Relaxed crystal structures

Zr7Co4As8 (F-43m), relaxed in r2SCAN:
{"group": "F-43m", "cell": {"a": 11.371}, "sites": [["Zr", "4b", 0.5, 0.5, 0.5], ["Zr", "24g", 0.489, 0.25, 0.25], ["Co", "16e", 0.6281, 0.6281, 0.6281], ["As", "24f", 0.2517, 0, 0], ["As", "4c", 0.25, 0.25, 0.25], ["As", "4d", 0.75, 0.75, 0.75]]}

Zr7Ni2As8 (Pm), relaxed in r2SCAN:
{"group": "Pm", "cell": {"a": 6.714, "b": 3.862, "c": 13.09, "beta": 90.39}, "sites": [["As", "1a", 0, 0, 0], ["As", "1b", 0.4867, 0.5, -0.0026], ["Zr", "1b", 0.8182, 0.5, 0.1052], ["As", "1a", 0.6518, 0, 0.2359], ["As", "1b", 0.1442, 0.5, 0.2383], ["Zr", "1a", 0.3105, 0, 0.3548], ["Zr", "1b", 0.8213, 0.5, 0.363], ["As", "1a", -0.013, 0, 0.4814], ["As", "1b", 0.4839, 0.5, 0.4766], ["Zr", "1a", 0.6524, 0, 0.5987], ["Zr", "1b", 0.1557, 0.5, 0.5999], ["As", "1a", 0.3226, 0, 0.7434], ["As", "1b", 0.8215, 0.5, 0.7422], ["Ni", "1a", -0.011, 0, 0.7314], ["Ni", "1b", 0.4887, 0.5, 0.7252], ["Zr", "1a", 0.6535, 0, 0.8801], ["Zr", "1b", 0.1591, 0.5, 0.8822]]}

NaZr6Co4As7 (P3m1), relaxed in r2SCAN:
{"group": "P3m1", "cell": {"a": 4.057, "c": 23.578}, "sites": [["As", "1a", 0, 0, 0], ["Zr", "1c", "2/3", "1/3", 0.0563], ["As", "1b", "1/3", "2/3", 0.1332], ["Co", "1c", "2/3", "1/3", 0.1663], ["Zr", "1a", 0, 0, 0.203], ["As", "1c", "2/3", "1/3", 0.2745], ["Co", "1a", 0, 0, 0.3107], ["Zr", "1b", "1/3", "2/3", 0.3465], ["As", "1a", 0, 0, 0.4179], ["Co", "1b", "1/3", "2/3", 0.4541], ["Zr", "1c", "2/3", "1/3", 0.4898], ["As", "1b", "1/3", "2/3", 0.5619], ["Co", "1c", "2/3", "1/3", 0.5962], ["Zr", "1a", 0, 0, 0.6369], ["As", "1c", "2/3", "1/3", 0.7002], ["Zr", "1b", "1/3", "2/3", 0.7701], ["As", "1a", 0, 0, 0.8275], ["Na", "1c", "2/3", "1/3", 0.9112]]}

NaZr6Co3NiSiAs6 (P3m1), relaxed in r2SCAN:
{"group": "P3m1", "cell": {"a": 4.055, "c": 23.632}, "sites": [["As", "1a", 0, 0, 0], ["Zr", "1c", "2/3", "1/3", 0.0564], ["As", "1b", "1/3", "2/3", 0.1325], ["Co", "1c", "2/3", "1/3", 0.1668], ["Zr", "1a", 0, 0, 0.2024], ["As", "1c", "2/3", "1/3", 0.2745], ["Ni", "1a", 0, 0, 0.3114], ["Zr", "1b", "1/3", "2/3", 0.3516], ["Si", "1a", 0, 0, 0.4215], ["Co", "1b", "1/3", "2/3", 0.4523], ["Zr", "1c", "2/3", "1/3", 0.4896], ["As", "1b", "1/3", "2/3", 0.5624], ["Co", "1c", "2/3", "1/3", 0.5977], ["Zr", "1a", 0, 0, 0.6369], ["As", "1c", "2/3", "1/3", 0.7008], ["Zr", "1b", "1/3", "2/3", 0.7708], ["As", "1a", 0, 0, 0.8277], ["Na", "1c", "2/3", "1/3", 0.911]]}

NaZr6Ni3As7 (P-6m2), relaxed in r2SCAN:
{"group": "P-6m2", "cell": {"a": 3.935, "c": 23.617}, "sites": [["Ni", "1a", 0, 0, 0], ["As", "1c", "1/3", "2/3", 0], ["Zr", "2i", "2/3", "1/3", 0.076], ["As", "2g", 0, 0, 0.1384], ["Zr", "2h", "1/3", "2/3", 0.2012], ["As", "2i", "2/3", "1/3", 0.2794], ["Ni", "2g", 0, 0, 0.2675], ["Zr", "2h", "1/3", "2/3", 0.3563], ["As", "2g", 0, 0, 0.4154], ["Na", "1f", "2/3", "1/3", 0.5]]}

NaZr6Co2Ni2As7 (P-6m2), relaxed in r2SCAN:
{"group": "P-6m2", "cell": {"a": 4.011, "c": 23.942}, "sites": [["As", "1a", 0, 0, 0], ["Zr", "2h", "1/3", "2/3", 0.0662], ["Co", "2g", 0, 0, 0.113], ["As", "2i", "2/3", "1/3", 0.1396], ["Zr", "2g", 0, 0, 0.2143], ["Ni", "2i", "2/3", "1/3", 0.2615], ["As", "2h", "1/3", "2/3", 0.2869], ["Zr", "2g", 0, 0, 0.3595], ["As", "2i", "2/3", "1/3", 0.417], ["Na", "1d", "1/3", "2/3", 0.5]]}

Zr7Co4ZnAs8 (P3m1), relaxed in r2SCAN:
{"group": "P3m1", "cell": {"a": 4.032, "c": 26.311}, "sites": [["As", "1b", "1/3", "2/3", 0], ["Zr", "1c", "2/3", "1/3", 0.0601], ["As", "1a", 0, 0, 0.1205], ["Zr", "1c", "2/3", "1/3", 0.179], ["As", "1b", "1/3", "2/3", 0.245], ["Co", "1c", "2/3", "1/3", 0.2765], ["Zr", "1a", 0, 0, 0.3094], ["As", "1c", "2/3", "1/3", 0.3735], ["Co", "1a", 0, 0, 0.4053], ["Zr", "1b", "1/3", "2/3", 0.4387], ["As", "1a", 0, 0, 0.5027], ["Co", "1b", "1/3", "2/3", 0.5346], ["Zr", "1c", "2/3", "1/3", 0.5678], ["As", "1b", "1/3", "2/3", 0.6326], ["Co", "1c", "2/3", "1/3", 0.6626], ["Zr", "1a", 0, 0, 0.7006], ["As", "1c", "2/3", "1/3", 0.7565], ["Zr", "1b", "1/3", "2/3", 0.8175], ["As", "1a", 0, 0, 0.8708], ["Zn", "1a", 0, 0, 0.9618]]}

Zr6Co5As7 (P3m1), relaxed in r2SCAN:
{"group": "P3m1", "cell": {"a": 4.088, "c": 22.155}, "sites": [["As", "1a", 0, 0, 0], ["Zr", "1c", "2/3", "1/3", 0.0591], ["As", "1b", "1/3", "2/3", 0.139], ["Co", "1c", "2/3", "1/3", 0.1737], ["Zr", "1a", 0, 0, 0.2135], ["As", "1c", "2/3", "1/3", 0.2893], ["Co", "1a", 0, 0, 0.3265], ["Zr", "1b", "1/3", "2/3", 0.3654], ["As", "1a", 0, 0, 0.4411], ["Co", "1b", "1/3", "2/3", 0.4783], ["Zr", "1c", "2/3", "1/3", 0.5172], ["As", "1b", "1/3", "2/3", 0.5928], ["Co", "1c", "2/3", "1/3", 0.6299], ["Zr", "1a", 0, 0, 0.6691], ["As", "1c", "2/3", "1/3", 0.7459], ["Co", "1a", 0, 0, 0.7777], ["Zr", "1b", "1/3", "2/3", 0.8259], ["As", "1a", 0, 0, 0.8899]]}

Zr7Ni4As8 (Pm), relaxed in r2SCAN:
{"group": "Pm", "cell": {"a": 6.88, "b": 3.923, "c": 12.803, "beta": 89.83}, "sites": [["As", "1a", 0, 0, 0.015], ["As", "1b", 0.4659, 0.5, -0.024], ["Zr", "1b", 0.7808, 0.5, 0.1], ["As", "1a", 0.6513, 0, 0.2394], ["As", "1b", 0.1618, 0.5, 0.2379], ["Ni", "1a", -0.0079, 0, 0.2064], ["Ni", "1b", 0.4945, 0.5, 0.2828], ["Zr", "1a", 0.2844, 0, 0.3745], ["Zr", "1b", 0.849, 0.5, 0.3709], ["As", "1a", -0.0267, 0, 0.5004], ["As", "1b", 0.4899, 0.5, 0.478], ["Zr", "1a", 0.6282, 0, 0.6085], ["Zr", "1b", 0.1664, 0.5, 0.6056], ["As", "1a", 0.3105, 0, 0.7438], ["As", "1b", 0.809, 0.5, 0.7386], ["Ni", "1a", -0.0198, 0, 0.7344], ["Ni", "1b", 0.475, 0.5, 0.7783], ["Zr", "1a", 0.6747, 0, 0.8828], ["Zr", "1b", 0.118, 0.5, 0.8826]]}

Zr7Ni4As8 (Pm), relaxed in r2SCAN-L:
{"group": "Pm", "cell": {"a": 6.927, "b": 3.939, "c": 12.766, "beta": 89.9}, "sites": [["As", "1a", 0, 0, 0.015], ["As", "1b", 0.4655, 0.5, -0.0215], ["Zr", "1b", 0.7817, 0.5, 0.1004], ["As", "1a", 0.6523, 0, 0.2393], ["As", "1b", 0.1641, 0.5, 0.2385], ["Ni", "1a", -0.0072, 0, 0.2089], ["Ni", "1b", 0.4959, 0.5, 0.284], ["Zr", "1a", 0.2834, 0, 0.3765], ["Zr", "1b", 0.852, 0.5, 0.3718], ["As", "1a", -0.0275, 0, 0.5037], ["As", "1b", 0.4926, 0.5, 0.4781], ["Zr", "1a", 0.624, 0, 0.6102], ["Zr", "1b", 0.1718, 0.5, 0.6057], ["As", "1a", 0.3085, 0, 0.7457], ["As", "1b", 0.807, 0.5, 0.7392], ["Ni", "1a", -0.0216, 0, 0.7304], ["Ni", "1b", 0.4742, 0.5, 0.7797], ["Zr", "1a", 0.6743, 0, 0.884], ["Zr", "1b", 0.1176, 0.5, 0.8823]]}
